Relaxed structures: Cmcm Pd3S(001) on P63/mmc Dy(10-10)

2 cells of Pd3S(001) on 2 of Dy(10-10), with [010] along [0001]; the film is strained by +3.8% and −1.7% in the plane and −2.3% along its normal. The learned potential PET-MAD placed the film on the substrate, for up to three pairs of terminations. DFT then relaxed up to 6 Å on each side of the interface, with the rest of the substrate held and the rest of the film rigid, and the same atoms of each slab alone.

The interface (16 Dy, 24 Pd and 8 S atoms), relaxed in r2SCAN+rVV10:
48
Lattice="0 5.5633 0 -7.2398 0 0 0 0 35.84" pbc="T T F"
Dy -5.444 4.171 6.654
Dy -1.824 4.171 6.654
Dy -3.635 1.386 7.763
Dy -0.016 1.386 7.763
Dy -3.627 4.171 9.74
Dy -0.007 4.171 9.74
Dy -5.434 1.388 10.823
Dy -1.814 1.388 10.823
Dy -1.8 4.16 12.798
Dy -5.54 4.161 12.99
Dy -3.673 1.383 13.789
Dy -0.08 1.362 14.381
Dy -3.429 4.192 15.499
Dy -6.941 4.081 17.034
Dy -4.933 1.372 17.13
Dy -2.158 1.484 17.261
Pd -3.692 4.249 18.044
Pd -7.156 1.133 18.253
S -3.624 2.024 19.574
Pd -5.765 3.018 19.689
Pd -1.452 3.011 19.67
S -0.005 4.804 19.789
Pd -5.028 0.184 19.918
Pd -2.213 0.164 19.855
Pd -0.023 1.067 21.307
Pd -3.606 3.743 21.292
Pd -5.042 1.829 22.841
Pd -5.829 4.615 22.802
Pd -1.422 4.617 22.823
S -3.63 5.469 22.85
Pd -2.223 1.822 22.859
S -0.014 2.725 22.891
Pd -0.007 0.962 24.382
Pd -3.627 3.743 24.382
Pd -5.031 0.131 25.918
Pd -2.222 0.128 25.911
S -3.623 2.009 25.902
Pd -5.842 2.91 25.911
Pd -1.411 2.913 25.918
S -0.003 4.791 25.902
Pd -0.008 0.926 27.457
Pd -3.627 3.708 27.457
Pd -5.025 1.676 28.847
Pd -1.405 4.457 28.847
Pd -2.225 1.678 28.852
Pd -5.845 4.46 28.852
S -0.007 2.609 29.082
S -3.627 5.39 29.082

The slab of P63/mmc Dy(10-10) alone (16 Dy atoms), relaxed in r2SCAN+rVV10:
16
Lattice="0 5.5633 0 -7.2398 0 0 0 0 24" pbc="T T F"
Dy -5.444 4.171 6.751
Dy -1.824 4.171 6.751
Dy -3.635 1.386 7.86
Dy -0.016 1.386 7.86
Dy -3.627 4.171 9.837
Dy -0.007 4.171 9.837
Dy -5.434 1.388 10.919
Dy -1.814 1.388 10.919
Dy -5.433 4.17 13.015
Dy -1.813 4.17 13.015
Dy -3.623 1.388 14.122
Dy -0.003 1.389 14.122
Dy -3.622 4.17 16.018
Dy -0.002 4.17 16.018
Dy -5.432 1.389 17.13
Dy -1.812 1.389 17.131

The strained slab of Cmcm Pd3S(001) alone (24 Pd and 8 S atoms), relaxed in r2SCAN+rVV10:
32
Lattice="0 5.5633 0 -7.2398 0 0 0 0 24" pbc="T T F"
Pd -0.048 1.069 6.619
Pd -3.681 3.846 6.619
S -0.056 4.832 7.946
Pd -2.279 0.189 8.047
S -3.673 2.05 7.95
Pd -5.07 0.191 8.062
Pd -5.899 2.973 8.064
Pd -1.45 2.971 8.051
Pd -0.059 0.945 9.561
Pd -3.67 3.729 9.563
Pd -5.086 1.778 11.079
Pd -2.265 1.777 11.085
S -0.056 2.661 11.105
Pd -5.884 4.559 11.079
Pd -1.464 4.558 11.087
S -3.675 5.443 11.107
Pd -0.055 0.918 12.631
Pd -3.675 3.699 12.631
Pd -5.079 0.087 14.167
Pd -2.27 0.084 14.16
S -3.67 1.965 14.151
Pd -5.89 2.866 14.16
Pd -1.459 2.869 14.167
S -0.051 4.747 14.151
Pd -0.055 0.882 15.706
Pd -3.675 3.664 15.706
Pd -5.072 1.632 17.096
Pd -2.272 1.634 17.101
Pd -5.892 4.416 17.101
Pd -1.452 4.413 17.096
S -0.055 2.565 17.331
S -3.675 5.346 17.331

The interface (16 Dy, 24 Pd and 8 S atoms), relaxed in r2SCAN+rVV10:
48
Lattice="0 5.5633 0 -7.2398 0 0 0 0 38.4" pbc="T T F"
Dy -5.444 4.171 7.663
Dy -1.824 4.171 7.663
Dy -3.635 1.386 8.772
Dy -0.016 1.386 8.772
Dy -3.627 4.171 10.749
Dy -0.007 4.171 10.749
Dy -5.434 1.388 11.832
Dy -1.814 1.388 11.832
Dy -5.433 4.136 13.941
Dy -1.814 4.145 13.983
Dy -7.205 1.348 14.978
Dy -3.661 1.348 14.978
Dy -7.231 4.118 17.065
Dy -3.631 4.118 17.065
Dy -1.812 1.353 17.928
Dy -5.431 1.25 18.363
S -5.431 4.134 19.116
Pd -7.22 2.801 19.851
Pd -3.642 2.8 19.852
Pd -3.319 5.504 19.96
Pd -0.305 5.504 19.959
S -1.811 1.697 20.705
Pd -5.432 1.084 21.431
Pd -1.811 3.829 21.703
S -5.431 2.78 23.048
Pd -3.278 1.866 23.137
Pd -0.346 1.865 23.137
Pd -6.806 4.69 23.066
Pd -4.058 4.69 23.064
S -1.812 5.543 23.272
Pd -5.431 1.011 24.674
Pd -1.811 3.792 24.674
Pd -3.217 0.179 26.195
Pd -0.406 0.175 26.192
S -1.808 2.054 26.203
Pd -6.837 2.961 26.195
Pd -4.026 2.957 26.192
S -5.428 4.836 26.203
Pd -5.432 1.008 27.736
Pd -1.812 3.79 27.736
Pd -3.213 1.776 29.213
Pd -0.409 1.78 29.218
Pd -6.833 4.557 29.213
Pd -4.029 4.562 29.218
S -5.429 2.722 29.38
S -1.809 5.503 29.38
Pd -5.433 0.859 30.636
Pd -1.813 3.64 30.636

The strained slab of Cmcm Pd3S(001) alone (24 Pd and 8 S atoms), relaxed in r2SCAN+rVV10:
32
Lattice="0 5.5633 0 -7.2398 0 0 0 0 24" pbc="T T F"
S -1.812 2.095 6.643
S -5.432 4.877 6.643
Pd -3.223 0.245 6.906
Pd -0.401 0.245 6.905
Pd -6.843 3.027 6.905
Pd -4.021 3.027 6.905
Pd -5.432 0.983 8.293
Pd -1.812 3.764 8.293
Pd -3.222 1.81 9.801
Pd -0.403 1.809 9.801
Pd -6.841 4.591 9.801
Pd -4.023 4.591 9.801
S -5.432 2.681 9.857
S -1.813 5.463 9.857
Pd -5.432 0.94 11.371
Pd -1.812 3.721 11.371
Pd -3.218 0.107 12.893
Pd -0.407 0.104 12.889
S -1.809 1.983 12.9
Pd -6.838 2.889 12.893
Pd -4.027 2.886 12.889
S -5.429 4.764 12.9
Pd -5.434 0.937 14.434
Pd -1.814 3.719 14.434
Pd -3.214 1.704 15.911
Pd -0.41 1.709 15.916
Pd -6.834 4.486 15.911
Pd -4.03 4.491 15.916
S -5.43 2.65 16.078
S -1.81 5.432 16.078
Pd -5.434 0.787 17.333
Pd -1.814 3.569 17.333
